Relaxed surfaces of ZnOs5Al7 (I4mm)

Miller indices refer to the conventional cell with roughly a = 3.1 Å, c = 37.0 Å. A slab's termination, or an adsorbate's site, needn't be the most stable one. Unless it was free, the lattice is the bulk crystal's, which may come from another functional.

A (001) slab (7 Al, 5 Os and 1 Zn atoms), relaxed in r2SCAN with the first 7 atoms held:
13
Lattice="3.1245 0 0 0 3.1245 0 0 0 31.1286" pbc="T T F"
Os 1.562 1.562 11.467
Al 0 0 12.718
Al 1.562 1.562 14.235
Os 0 0 15.582
Al 1.562 1.562 16.935
Al 0 0 18.443
Os 1.562 1.562 19.652
Al 0 0 7.279
Os 1.562 1.562 8.435
Al 0 0 9.987
Zn 0 0 21.165
Os 1.562 1.562 22.71
Al 0 0 23.828
